Relaxed structures from a DFT study of these cases:
- the reaction [C2H3O2]* + Ru(tmm)(CO)3 → [C2H3O2]Ru(tmm)(CO)2* + CO (Ru(tmm)(CO)3 = tricarbonyl(trimethylenemethane)ruthenium) at a full inhibitor layer of acetic acid (bound by AcOH + OH* → C2H3O2* + H2O; 5.4 per nm²), less one molecule per cell, on amorphous Al2O3 with 7.2 OH per nm²
- tricarbonyl(trimethylenemethane)ruthenium adsorbed on a full inhibitor layer of acetic acid (bound by AcOH + OH* → C2H3O2* + H2O; 5.4 per nm²), less one molecule per cell, on amorphous Al2O3 with 7.2 OH per nm²
- the reaction O-H* + Ru(tmm)(CO)3 → O-Ru(CO)3(tmm·H)* (Ru(tmm)(CO)3 = tricarbonyl(trimethylenemethane)ruthenium) at a full inhibitor layer of acetic acid (bound by AcOH + OH* → C2H3O2* + H2O; 5.4 per nm²), less one molecule per cell, on amorphous Al2O3 with 7.2 OH per nm²
- the reaction Ru(tmm)(CO)3 → Ru(tmm)(CO)2* + CO (Ru(tmm)(CO)3 = tricarbonyl(trimethylenemethane)ruthenium) at a full inhibitor layer of acetic acid (bound by AcOH + OH* → C2H3O2* + H2O; 5.4 per nm²), less one molecule per cell, on amorphous Al2O3 with 7.2 OH per nm²
- the reaction O-H* + Ru(tmm)(CO)3 → O-Ru(CO)3(tmm·H)* (Ru(tmm)(CO)3 = tricarbonyl(trimethylenemethane)ruthenium) at a full inhibitor layer of acetic acid (bound by AcOH + OH* → C2H3O2* + H2O; 5.4 per nm²) on amorphous Al2O3 with 7.2 OH per nm²
- the reaction [C2H3O2]* + Ru(tmm)(CO)3 → [C2H3O2]Ru(tmm)(CO)2* + CO (Ru(tmm)(CO)3 = tricarbonyl(trimethylenemethane)ruthenium) at a full inhibitor layer of acetic acid (bound by AcOH + OH* → C2H3O2* + H2O; 5.4 per nm²) on amorphous Al2O3 with 7.2 OH per nm²
- tricarbonyl(trimethylenemethane)ruthenium adsorbed on a full inhibitor layer of acetic acid (bound by AcOH + OH* → C2H3O2* + H2O; 5.4 per nm²) on amorphous Al2O3 with 7.2 OH per nm²
- the reaction Ru(tmm)(CO)3 → Ru(tmm)(CO)2* + CO (Ru(tmm)(CO)3 = tricarbonyl(trimethylenemethane)ruthenium) at a full inhibitor layer of acetic acid (bound by AcOH + OH* → C2H3O2* + H2O; 5.4 per nm²) on amorphous Al2O3 with 7.2 OH per nm²

They can include metastable forms and reference structures, such as a clean host or a free molecule. Learned potentials proposed many of the starting structures, and made any amorphous part.

A slab (Al36C10H24O66), relaxed in r2SCAN+rVV10 with the first 52 atoms held:
136
Lattice="10.3634 0 0 -0.0736 10.699 0 0 0 27.5" pbc="T T F"
H 0.559 4.656 6
H 9.607 0.713 6.199
H 5.632 10.403 6.731
O 0.467 5.129 6.829
O 9.748 10.666 6.761
H 9.216 6.821 7.071
O 5.081 10.394 7.52
H 5.85 3.325 7.611
H 1.074 0.032 7.696
O 8.667 6.339 7.703
O 9.895 2.857 7.856
O 7.309 9.059 7.923
O 7.394 1.112 8.008
O 5.21 2.731 8.013
O 2.407 3.369 8.13
Al 9.449 4.684 8.081
Al 1.776 5.05 8.104
O 2.843 6.349 8.106
Al 8.641 10.293 8.097
O 1.708 0.529 8.281
Al 1.059 2.227 8.485
Al 5.694 1.061 8.626
O 7.882 4.029 8.639
O 9.609 8.793 8.656
Al 8.473 2.212 8.85
Al 5.698 9.097 8.78
Al 8.071 7.672 8.858
O 3.776 9.044 9.201
Al 3.864 3.176 9.336
O 0.419 4.942 9.326
O 9.387 0.712 9.424
Al 3.141 7.388 9.432
O 4.031 1.361 9.509
O 6.329 7.542 9.528
Al 2.936 10.63 9.5
O 5.972 10.427 9.972
Al 6.879 4.149 10.114
O 0.801 2.328 10.245
O 5.134 4.168 10.174
Al 10.305 8.272 10.16
O 1.593 7.613 10.329
O 9.011 7.104 10.36
O 7.605 2.534 10.503
O 2.728 4.054 10.619
Al 0.226 0.58 10.739
O 4.096 6.629 10.674
Al 0.954 4.024 10.781
O 1.936 10.629 10.955
O 7.274 5.504 11.122
Al 5.875 6.843 11.183
O 9.971 9.604 11.252
Al 4.009 4.947 11.604
Al 5.884 10.178 11.633
Al 8.895 5.905 11.683
O 10.038 4.503 11.929
Al 8.07 1.852 12.098
Al 1.974 7.303 12.099
O 6.387 8.504 12.11
O 9.754 1.266 12.288
O 2.429 5.66 12.538
O 4.409 10.599 12.517
O 6.842 0.674 12.563
O 5.268 5.947 12.629
O 0.29 7.462 12.729
Al 2.561 10.396 12.673
O 4.533 3.609 12.766
Al 10.04 9.121 12.923
O 2.869 8.539 13.027
O 2.334 1.433 13.223
O 7.731 3.195 13.21
O 8.569 5.891 13.432
O 0.883 10.178 13.568
Al 3.519 2.57 13.747
Al 6.066 3.451 13.737
Al 0.471 1.175 13.843
Al 9.463 4.273 13.794
Al 6.904 8.588 13.832
O 8.684 8.558 13.939
Al 5.435 0.378 14.021
O 0.198 2.879 14.341
Al 2.117 5.404 14.26
Al 5.101 6.139 14.337
Al 9.666 6.934 14.436
O 5.118 2.039 14.5
H 1.541 3.328 14.647
O 0.415 5.501 14.594
O 5.483 7.832 14.595
O 2.518 3.717 14.682
Al 3.646 8.331 14.68
O 6.697 10.123 14.735
O 6.09 4.795 14.946
O 3.425 6.435 14.859
O 4.02 10.141 14.963
O 9.371 0.892 15.226
O 8.704 3.984 15.525
O 0.464 7.999 15.451
H 3.317 10.613 15.451
O 1.835 1.012 15.774
Al 7.995 10.599 15.809
O 8.401 6.661 15.878
Al 9.636 2.536 15.963
Al 7.505 5.126 16.008
O 2.508 8.502 16.123
H 8.192 7.492 16.351
C 1.326 8.118 16.354
C 1.781 1.787 16.754
O 8.252 9.164 16.87
O 7.104 0.914 16.969
O 0.782 2.55 16.994
O 5.575 6.507 17.167
H 3.537 2.764 17.366
H 3.582 1.014 17.633
O 8.657 2.384 17.568
C 2.949 1.899 17.689
O 6.945 4.848 17.696
C 7.603 1.756 17.795
H 0.1 7.188 17.83
C 0.976 7.829 17.778
C 5.954 5.659 17.972
C 8.487 9.298 18.169
H 1.828 7.366 18.274
H 0.761 8.774 18.284
H 8.263 7.191 18.575
O 9.028 10.279 18.642
H 2.607 2.077 18.706
H 5.809 1.922 18.924
H 6.896 8.195 19.014
C 7.988 8.154 19.007
C 6.886 1.961 19.085
C 5.332 5.483 19.325
H 4.856 4.501 19.375
H 7.186 2.899 19.541
H 4.592 6.257 19.508
H 7.162 1.13 19.738
H 8.37 8.237 20.021
H 6.105 5.503 20.094

A slab (Al36C10H24O66), relaxed in r2SCAN+rVV10 with the first 52 atoms held:
136
Lattice="10.3634 0 0 -0.0736 10.699 0 0 0 27.5" pbc="T T F"
H 0.559 4.656 6
H 9.607 0.713 6.199
H 5.632 10.403 6.731
O 0.467 5.129 6.829
O 9.748 10.666 6.761
H 9.216 6.821 7.071
O 5.081 10.394 7.52
H 5.85 3.325 7.611
H 1.074 0.032 7.696
O 8.667 6.339 7.703
O 9.895 2.857 7.856
O 7.309 9.059 7.923
O 7.394 1.112 8.008
O 5.21 2.731 8.013
O 2.407 3.369 8.13
Al 9.449 4.684 8.081
Al 1.776 5.05 8.104
O 2.843 6.349 8.106
Al 8.641 10.293 8.097
O 1.708 0.529 8.281
Al 1.059 2.227 8.485
Al 5.694 1.061 8.626
O 7.882 4.029 8.639
O 9.609 8.793 8.656
Al 8.473 2.212 8.85
Al 5.698 9.097 8.78
Al 8.071 7.672 8.858
O 3.776 9.044 9.201
Al 3.864 3.176 9.336
O 0.419 4.942 9.326
O 9.387 0.712 9.424
Al 3.141 7.388 9.432
O 4.031 1.361 9.509
O 6.329 7.542 9.528
Al 2.936 10.63 9.5
O 5.972 10.427 9.972
Al 6.879 4.149 10.114
O 0.801 2.328 10.245
O 5.134 4.168 10.174
Al 10.305 8.272 10.16
O 1.593 7.613 10.329
O 9.011 7.104 10.36
O 7.605 2.534 10.503
O 2.728 4.054 10.619
Al 0.226 0.58 10.739
O 4.096 6.629 10.674
Al 0.954 4.024 10.781
O 1.936 10.629 10.955
O 7.274 5.504 11.122
Al 5.875 6.843 11.183
O 9.971 9.604 11.252
Al 4.009 4.947 11.604
Al 5.891 10.172 11.639
Al 8.894 5.905 11.676
O 10.04 4.509 11.927
Al 8.073 1.852 12.104
Al 1.974 7.305 12.102
O 6.373 8.491 12.13
O 9.76 1.27 12.287
O 2.431 5.661 12.543
O 4.415 10.593 12.526
O 6.85 0.665 12.574
O 5.27 5.947 12.617
O 0.294 7.473 12.732
Al 2.563 10.403 12.673
O 4.532 3.628 12.797
Al 10.046 9.136 12.921
O 2.875 8.534 13.035
O 2.349 1.439 13.227
O 7.723 3.203 13.208
O 8.565 5.906 13.419
O 0.893 10.186 13.559
Al 3.522 2.575 13.77
Al 6.07 3.456 13.763
Al 9.463 4.287 13.788
Al 0.477 1.181 13.864
Al 6.904 8.55 13.852
O 8.688 8.585 13.93
Al 5.443 0.367 14.029
O 0.191 2.893 14.342
Al 2.105 5.392 14.261
Al 5.079 6.119 14.307
Al 9.657 6.953 14.421
O 5.128 2.033 14.51
O 0.405 5.515 14.59
H 1.533 3.323 14.673
O 2.51 3.713 14.703
O 5.485 7.792 14.652
Al 3.633 8.325 14.692
O 6.687 10.085 14.746
O 3.418 6.42 14.868
O 6.083 4.818 14.971
O 4.019 10.13 14.98
O 9.329 0.913 15.172
O 0.453 8.008 15.448
H 3.298 10.596 15.443
O 8.692 4.007 15.505
O 1.74 0.98 15.736
O 8.321 6.725 15.807
Al 8.026 10.552 15.779
Al 9.587 2.541 15.944
Al 7.519 5.15 16.022
O 2.496 8.47 16.14
C 1.332 8.006 16.343
H 8.271 7.476 16.43
C 1.633 1.639 16.795
O 8.378 9.189 16.904
O 7.099 0.806 16.974
O 0.691 2.476 17.013
O 8.521 2.426 17.508
H 3.496 0.895 17.576
O 6.764 5.089 17.63
C 7.51 1.735 17.746
H 0.108 6.895 17.719
C 1.041 7.454 17.7
C 2.631 1.471 17.899
H 1.867 6.808 18
C 8.909 9.538 18.074
O 9.65 10.498 18.187
H 2.935 2.452 18.266
H 1.002 8.281 18.413
O 8.714 5.467 18.646
H 2.13 0.955 18.721
H 5.832 2.596 18.673
C 7.504 5.315 18.696
C 6.702 2.006 18.972
H 8.734 7.642 19.065
C 8.476 8.69 19.23
H 7.388 8.744 19.31
H 6.344 1.072 19.4
H 7.284 2.571 19.694
H 5.839 4.803 19.971
C 6.728 5.43 19.98
H 6.396 6.467 20.077
H 8.935 9.044 20.15
H 7.366 5.198 20.829

A slab (Al36C17H30O69Ru), relaxed in r2SCAN+rVV10 with the first 52 atoms held:
153
Lattice="10.3634 0 0 -0.0736 10.699 0 0 0 30" pbc="T T F"
H 0.559 4.656 6
H 9.607 0.713 6.199
H 5.632 10.403 6.731
O 0.467 5.129 6.829
O 9.748 10.666 6.761
H 9.216 6.821 7.071
O 5.081 10.394 7.52
H 5.85 3.325 7.611
H 1.074 0.032 7.696
O 8.667 6.339 7.703
O 9.895 2.857 7.856
O 7.309 9.059 7.923
O 7.394 1.112 8.008
O 5.21 2.731 8.013
O 2.407 3.369 8.13
Al 9.449 4.684 8.081
Al 1.776 5.05 8.104
O 2.843 6.349 8.106
Al 8.641 10.293 8.097
O 1.708 0.529 8.281
Al 1.059 2.227 8.485
Al 5.694 1.061 8.626
O 7.882 4.029 8.639
O 9.609 8.793 8.656
Al 8.473 2.212 8.85
Al 5.698 9.097 8.78
Al 8.071 7.672 8.858
O 3.776 9.044 9.201
Al 3.864 3.176 9.336
O 0.419 4.942 9.326
O 9.387 0.712 9.424
Al 3.141 7.388 9.432
O 4.031 1.361 9.509
O 6.329 7.542 9.528
Al 2.936 10.63 9.5
O 5.972 10.427 9.972
Al 6.879 4.149 10.114
O 0.801 2.328 10.245
O 5.134 4.168 10.174
Al 10.305 8.272 10.16
O 1.593 7.613 10.329
O 9.011 7.104 10.36
O 7.605 2.534 10.503
O 2.728 4.054 10.619
Al 0.226 0.58 10.739
O 4.096 6.629 10.674
Al 0.954 4.024 10.781
O 1.936 10.629 10.955
O 7.274 5.504 11.122
Al 5.875 6.843 11.183
O 9.971 9.604 11.252
Al 4.009 4.947 11.604
Al 8.89 5.904 11.66
Al 5.877 10.201 11.672
O 10.04 4.528 11.901
Al 8.058 1.842 12.077
Al 1.992 7.3 12.127
O 6.349 8.495 12.117
O 9.754 1.3 12.21
O 6.966 0.585 12.531
O 2.444 5.637 12.565
O 5.269 5.911 12.597
O 0.31 7.479 12.74
Al 2.539 10.401 12.719
O 4.421 10.562 12.704
O 4.545 3.558 12.761
Al 10.044 9.133 12.917
O 2.851 8.554 13.11
O 7.728 3.189 13.191
O 2.348 1.42 13.397
O 8.582 5.897 13.408
O 0.846 10.242 13.546
Al 0.403 1.263 13.702
Al 6.08 3.409 13.745
Al 9.481 4.289 13.745
Al 3.566 2.563 13.824
Al 6.921 8.608 13.823
O 8.688 8.577 13.909
O 0.194 2.935 14.204
Al 5.311 0.23 14.308
Al 2.145 5.351 14.289
Al 5.112 6.112 14.283
Al 9.661 6.944 14.396
O 5.158 1.976 14.526
O 0.448 5.532 14.602
O 5.56 7.773 14.612
Al 3.657 8.329 14.773
O 6.757 10.123 14.818
O 2.89 3.826 14.874
O 6.106 4.794 14.939
O 3.463 6.444 14.851
O 9.449 0.973 15.147
O 0.37 8.042 15.44
O 4.124 9.993 15.374
O 8.738 4.02 15.496
O 8.356 6.699 15.822
Al 8.135 10.632 15.782
Al 9.78 2.634 15.854
H 2.858 3.789 15.893
Al 7.529 5.13 15.986
O 2.42 8.247 16.187
C 1.26 7.763 16.282
H 8.26 7.501 16.368
O 0.956 10.655 16.494
O 0.975 2.789 16.745
C 2.094 0.125 16.836
H 5.828 8.223 16.832
O 8.459 9.225 16.883
O 7.397 0.956 17.052
C 4.683 1.758 17.124
O 5.152 2.791 17.21
H 0.09 6.246 17.236
H 4.421 7.196 17.234
O 2.671 3.993 17.434
C 0.954 6.873 17.446
O 8.954 2.45 17.537
Ru 3.866 0.069 17.565
O 6.81 5.062 17.588
C 5.213 7.827 17.638
C 1.561 3.477 17.66
H 1.823 6.258 17.683
C 7.984 1.748 17.871
C 8.923 9.351 18.121
H 5.853 7.186 18.245
H 0.724 7.492 18.316
H 6.501 10.047 18.358
H 8.691 7.224 18.512
C 4.697 8.905 18.522
O 9.486 10.354 18.522
H 2.703 8.152 18.578
C 7.176 5.016 18.843
C 5.525 10.01 18.81
H 0 4.23 18.894
C 3.356 8.931 18.931
C 0.905 3.627 18.996
C 8.639 8.183 19.021
C 3.372 0.92 19.111
O 8.333 5.073 19.227
C 7.498 1.842 19.28
H 6.42 1.983 19.31
H 5.128 4.519 19.33
H 0.576 2.653 19.358
H 7.621 8.295 19.404
H 1.59 4.091 19.702
H 7.736 0.901 19.778
H 8.007 2.656 19.787
C 6.017 4.928 19.808
H 5.43 10.52 19.762
H 9.317 8.189 19.872
H 3.076 9.391 19.871
O 3.084 1.475 20.072
H 5.781 5.938 20.156
H 6.303 4.348 20.684

A slab (Al36C17H30O69Ru), relaxed in r2SCAN+rVV10 with the first 52 atoms held:
153
Lattice="10.3634 0 0 -0.0736 10.699 0 0 0 30" pbc="T T F"
H 0.559 4.656 6
H 9.607 0.713 6.199
H 5.632 10.403 6.731
O 0.467 5.129 6.829
O 9.748 10.666 6.761
H 9.216 6.821 7.071
O 5.081 10.394 7.52
H 5.85 3.325 7.611
H 1.074 0.032 7.696
O 8.667 6.339 7.703
O 9.895 2.857 7.856
O 7.309 9.059 7.923
O 7.394 1.112 8.008
O 5.21 2.731 8.013
O 2.407 3.369 8.13
Al 9.449 4.684 8.081
Al 1.776 5.05 8.104
O 2.843 6.349 8.106
Al 8.641 10.293 8.097
O 1.708 0.529 8.281
Al 1.059 2.227 8.485
Al 5.694 1.061 8.626
O 7.882 4.029 8.639
O 9.609 8.793 8.656
Al 8.473 2.212 8.85
Al 5.698 9.097 8.78
Al 8.071 7.672 8.858
O 3.776 9.044 9.201
Al 3.864 3.176 9.336
O 0.419 4.942 9.326
O 9.387 0.712 9.424
Al 3.141 7.388 9.432
O 4.031 1.361 9.509
O 6.329 7.542 9.528
Al 2.936 10.63 9.5
O 5.972 10.427 9.972
Al 6.879 4.149 10.114
O 0.801 2.328 10.245
O 5.134 4.168 10.174
Al 10.305 8.272 10.16
O 1.593 7.613 10.329
O 9.011 7.104 10.36
O 7.605 2.534 10.503
O 2.728 4.054 10.619
Al 0.226 0.58 10.739
O 4.096 6.629 10.674
Al 0.954 4.024 10.781
O 1.936 10.629 10.955
O 7.274 5.504 11.122
Al 5.875 6.843 11.183
O 9.971 9.604 11.252
Al 4.009 4.947 11.604
Al 8.889 5.904 11.66
Al 5.877 10.201 11.673
O 10.04 4.528 11.902
Al 8.059 1.841 12.076
Al 1.991 7.299 12.127
O 6.349 8.494 12.115
O 9.755 1.301 12.21
O 6.972 0.58 12.529
O 2.444 5.637 12.565
O 5.269 5.909 12.596
O 0.309 7.479 12.739
Al 2.538 10.4 12.719
O 4.422 10.561 12.706
O 4.544 3.557 12.762
Al 10.042 9.133 12.917
O 2.849 8.553 13.11
O 7.727 3.188 13.191
O 2.348 1.419 13.398
O 8.581 5.897 13.408
O 0.845 10.242 13.547
Al 0.402 1.264 13.703
Al 6.079 3.407 13.745
Al 9.481 4.289 13.745
Al 3.565 2.562 13.824
Al 6.919 8.609 13.822
O 8.686 8.577 13.909
O 0.194 2.935 14.205
Al 5.305 0.227 14.313
Al 2.145 5.35 14.288
Al 5.111 6.111 14.282
Al 9.659 6.944 14.397
O 5.156 1.974 14.527
O 0.448 5.532 14.602
O 5.559 7.772 14.61
Al 3.656 8.326 14.773
O 6.754 10.123 14.819
O 2.888 3.825 14.874
O 6.105 4.793 14.938
O 3.463 6.442 14.85
O 9.446 0.974 15.147
O 0.368 8.041 15.441
O 4.121 9.99 15.378
O 8.737 4.021 15.495
O 8.353 6.699 15.824
Al 8.131 10.637 15.783
Al 9.778 2.634 15.854
H 2.853 3.789 15.893
Al 7.527 5.129 15.984
O 2.419 8.24 16.187
C 1.258 7.76 16.283
H 8.258 7.5 16.371
O 0.948 10.644 16.493
O 0.972 2.782 16.749
C 2.086 0.109 16.837
H 5.838 8.259 16.819
O 8.46 9.232 16.887
O 7.387 0.964 17.048
C 4.663 1.753 17.133
O 5.129 2.788 17.216
H 0.079 6.253 17.245
H 4.459 7.199 17.228
O 2.661 3.999 17.432
C 0.95 6.872 17.448
O 8.946 2.456 17.534
Ru 3.857 0.058 17.571
O 6.803 5.055 17.586
C 5.242 7.843 17.629
C 1.554 3.479 17.66
H 1.814 6.25 17.68
C 7.973 1.757 17.867
C 8.922 9.369 18.124
H 5.904 7.213 18.223
H 0.732 7.495 18.319
H 6.5 10.07 18.373
H 8.699 7.242 18.526
C 4.71 8.905 18.524
O 9.474 10.38 18.52
H 2.732 8.118 18.57
C 7.179 5.026 18.838
C 5.522 10.019 18.821
H -0.009 4.239 18.889
C 3.369 8.908 18.929
C 0.896 3.636 18.994
C 8.653 8.203 19.031
C 3.345 0.896 19.119
O 8.339 5.098 19.211
C 7.486 1.855 19.275
H 6.407 1.993 19.306
H 0.566 2.663 19.361
H 5.159 4.461 19.357
H 7.64 8.315 19.429
H 1.58 4.104 19.699
H 7.726 0.917 19.777
H 7.993 2.671 19.78
C 6.028 4.935 19.811
H 5.416 10.523 19.775
H 9.342 8.214 19.872
H 3.078 9.358 19.871
O 3.043 1.447 20.077
H 5.74 5.95 20.1
H 6.34 4.418 20.716

A slab (Al36C10H24O66), relaxed in r2SCAN+rVV10 with the first 52 atoms held:
136
Lattice="10.3634 0 0 -0.0736 10.699 0 0 0 27.5" pbc="T T F"
H 0.559 4.656 6
H 9.607 0.713 6.199
H 5.632 10.403 6.731
O 0.467 5.129 6.829
O 9.748 10.666 6.761
H 9.216 6.821 7.071
O 5.081 10.394 7.52
H 5.85 3.325 7.611
H 1.074 0.032 7.696
O 8.667 6.339 7.703
O 9.895 2.857 7.856
O 7.309 9.059 7.923
O 7.394 1.112 8.008
O 5.21 2.731 8.013
O 2.407 3.369 8.13
Al 9.449 4.684 8.081
Al 1.776 5.05 8.104
O 2.843 6.349 8.106
Al 8.641 10.293 8.097
O 1.708 0.529 8.281
Al 1.059 2.227 8.485
Al 5.694 1.061 8.626
O 7.882 4.029 8.639
O 9.609 8.793 8.656
Al 8.473 2.212 8.85
Al 5.698 9.097 8.78
Al 8.071 7.672 8.858
O 3.776 9.044 9.201
Al 3.864 3.176 9.336
O 0.419 4.942 9.326
O 9.387 0.712 9.424
Al 3.141 7.388 9.432
O 4.031 1.361 9.509
O 6.329 7.542 9.528
Al 2.936 10.63 9.5
O 5.972 10.427 9.972
Al 6.879 4.149 10.114
O 0.801 2.328 10.245
O 5.134 4.168 10.174
Al 10.305 8.272 10.16
O 1.593 7.613 10.329
O 9.011 7.104 10.36
O 7.605 2.534 10.503
O 2.728 4.054 10.619
Al 0.226 0.58 10.739
O 4.096 6.629 10.674
Al 0.954 4.024 10.781
O 1.936 10.629 10.955
O 7.274 5.504 11.122
Al 5.875 6.843 11.183
O 9.971 9.604 11.252
Al 4.009 4.947 11.604
Al 5.89 10.165 11.638
Al 8.896 5.912 11.692
O 10.039 4.506 11.932
Al 8.061 1.854 12.099
Al 1.97 7.298 12.096
O 6.379 8.492 12.14
O 9.749 1.275 12.275
O 2.431 5.659 12.543
O 4.409 10.593 12.513
O 6.846 0.662 12.573
O 5.269 5.942 12.614
O 0.294 7.456 12.729
Al 2.56 10.397 12.675
O 4.526 3.615 12.776
Al 10.045 9.111 12.922
O 2.87 8.532 13.023
O 2.328 1.433 13.227
O 7.716 3.196 13.208
O 8.561 5.89 13.439
O 0.881 10.18 13.569
Al 6.057 3.445 13.749
Al 0.454 1.182 13.813
Al 3.51 2.572 13.757
Al 9.464 4.28 13.798
Al 6.916 8.56 13.871
O 8.692 8.557 13.93
Al 5.431 0.367 14.02
O 0.224 2.892 14.333
Al 2.099 5.402 14.264
Al 5.084 6.121 14.303
O 5.112 2.03 14.496
Al 9.628 6.941 14.48
H 1.524 3.327 14.633
O 0.398 5.507 14.605
O 5.485 7.799 14.642
O 2.514 3.722 14.684
Al 3.633 8.323 14.674
O 6.691 10.105 14.754
O 3.422 6.424 14.862
O 6.067 4.801 14.959
O 4.017 10.131 14.956
O 9.377 0.928 15.166
O 8.695 3.943 15.523
O 0.434 7.968 15.531
H 3.335 10.606 15.471
O 1.891 1.015 15.83
O 8.312 6.666 15.836
Al 7.979 10.692 15.782
Al 9.669 2.534 15.965
Al 7.504 5.089 16.015
O 2.505 8.498 16.11
C 1.319 8.158 16.398
H 8.327 7.154 16.706
O 7.013 1.055 16.84
C 1.83 1.828 16.775
O 8.526 9.512 16.942
O 0.804 2.569 16.994
H 4.437 6.076 17.329
H 5.753 7.249 17.263
H 3.819 1.366 17.445
O 8.689 2.296 17.579
C 7.523 1.849 17.708
C 2.98 2.002 17.721
H 3.288 3.05 17.71
O 6.957 4.934 17.652
C 5.214 6.568 17.923
C 1.006 8.027 17.854
H 0.19 7.331 18.027
C 8.346 8.958 18.105
O 8.165 7.75 18.215
H 0.7 9.013 18.217
H 1.899 7.735 18.403
H 5.784 2.693 18.53
C 6.131 5.52 18.51
H 2.654 1.778 18.737
H 4.738 7.131 18.722
C 6.695 2.213 18.886
H 9.074 0.037 19.149
C 8.415 9.834 19.323
H 6.39 1.307 19.41
H 7.209 2.905 19.542
H 7.398 10.13 19.588
O 6.082 5.197 19.674
H 8.811 9.261 20.159

A slab (Al36C17H30O69Ru), relaxed in r2SCAN+rVV10 with the first 52 atoms held:
153
Lattice="10.3634 0 0 -0.0736 10.699 0 0 0 30" pbc="T T F"
H 0.559 4.656 6
H 9.607 0.713 6.199
H 5.632 10.403 6.731
O 0.467 5.129 6.829
O 9.748 10.666 6.761
H 9.216 6.821 7.071
O 5.081 10.394 7.52
H 5.85 3.325 7.611
H 1.074 0.032 7.696
O 8.667 6.339 7.703
O 9.895 2.857 7.856
O 7.309 9.059 7.923
O 7.394 1.112 8.008
O 5.21 2.731 8.013
O 2.407 3.369 8.13
Al 9.449 4.684 8.081
Al 1.776 5.05 8.104
O 2.843 6.349 8.106
Al 8.641 10.293 8.097
O 1.708 0.529 8.281
Al 1.059 2.227 8.485
Al 5.694 1.061 8.626
O 7.882 4.029 8.639
O 9.609 8.793 8.656
Al 8.473 2.212 8.85
Al 5.698 9.097 8.78
Al 8.071 7.672 8.858
O 3.776 9.044 9.201
Al 3.864 3.176 9.336
O 0.419 4.942 9.326
O 9.387 0.712 9.424
Al 3.141 7.388 9.432
O 4.031 1.361 9.509
O 6.329 7.542 9.528
Al 2.936 10.63 9.5
O 5.972 10.427 9.972
Al 6.879 4.149 10.114
O 0.801 2.328 10.245
O 5.134 4.168 10.174
Al 10.305 8.272 10.16
O 1.593 7.613 10.329
O 9.011 7.104 10.36
O 7.605 2.534 10.503
O 2.728 4.054 10.619
Al 0.226 0.58 10.739
O 4.096 6.629 10.674
Al 0.954 4.024 10.781
O 1.936 10.629 10.955
O 7.274 5.504 11.122
Al 5.875 6.843 11.183
O 9.971 9.604 11.252
Al 4.009 4.947 11.604
Al 5.89 10.166 11.636
Al 8.892 5.909 11.692
O 10.043 4.508 11.934
Al 8.062 1.853 12.1
Al 1.973 7.299 12.096
O 6.379 8.494 12.136
O 9.751 1.273 12.283
O 2.434 5.66 12.548
O 4.41 10.602 12.507
O 6.848 0.659 12.572
O 5.273 5.938 12.609
O 0.306 7.467 12.746
Al 2.563 10.4 12.676
O 4.521 3.617 12.779
Al 10.045 9.12 12.921
O 2.878 8.536 13.01
O 2.325 1.435 13.231
O 7.71 3.195 13.207
O 8.57 5.893 13.442
O 0.884 10.179 13.578
Al 6.054 3.444 13.746
Al 0.456 1.181 13.825
Al 3.508 2.573 13.762
Al 9.484 4.287 13.804
Al 6.92 8.573 13.867
O 8.693 8.563 13.921
Al 5.431 0.372 14.014
O 0.222 2.888 14.346
Al 2.104 5.406 14.271
Al 5.089 6.126 14.294
O 5.111 2.032 14.496
Al 9.643 6.956 14.48
O 0.405 5.514 14.605
O 5.487 7.805 14.626
H 1.536 3.329 14.656
O 2.519 3.725 14.697
Al 3.634 8.323 14.658
O 6.686 10.114 14.758
O 3.432 6.426 14.859
O 4.013 10.133 14.94
O 6.07 4.806 14.955
O 9.368 0.92 15.197
O 8.698 3.944 15.519
H 3.344 10.602 15.477
O 0.385 7.984 15.596
Al 8.023 0.01 15.811
O 1.883 1.01 15.837
O 8.312 6.685 15.823
Al 9.663 2.534 15.976
Al 7.522 5.108 15.976
O 2.49 8.511 16.067
C 1.288 8.3 16.406
H 8.364 7.145 16.711
O 6.98 1.101 16.838
C 1.813 1.803 16.8
O 0.789 2.547 17.017
H 5.806 7.214 16.969
O 8.422 9.514 16.989
H 4.426 6.137 17.236
H 3.501 2.872 17.437
O 8.664 2.324 17.589
O 6.955 4.967 17.63
H 3.647 1.123 17.691
C 7.492 1.887 17.712
C 2.963 1.969 17.744
C 5.256 6.655 17.727
C 0.976 8.497 17.854
H 0.52 9.486 17.962
C 8.215 8.925 18.13
O 8.16 7.7 18.206
H 0.258 7.754 18.196
C 6.132 5.637 18.388
H 1.887 8.468 18.446
H 5.769 2.771 18.529
H 4.831 7.336 18.459
H 2.61 2.126 18.763
C 9.819 5.067 18.785
C 6.661 2.259 18.888
H 2.921 4.968 19.186
H 8.661 0.025 19.263
H 6.323 1.356 19.399
C 8.078 9.768 19.36
H 7.013 9.944 19.533
H 7.195 2.92 19.562
O 6.071 5.372 19.589
O 9.559 4.702 19.818
H 2.118 6.465 19.887
C 2.793 5.631 20.037
H 8.451 9.217 20.221
H 4.078 3.375 20.702
O 4.748 9.114 20.683
C 4.77 7.964 20.832
Ru 4.698 6.122 21.13
C 2.92 5.09 21.352
C 3.881 4.055 21.525
H 2.29 6.95 22.291
C 2.942 6.09 22.393
H 4.078 3.676 22.519
C 6.007 6.137 22.49
H 3.122 5.769 23.411
O 6.733 6.153 23.381
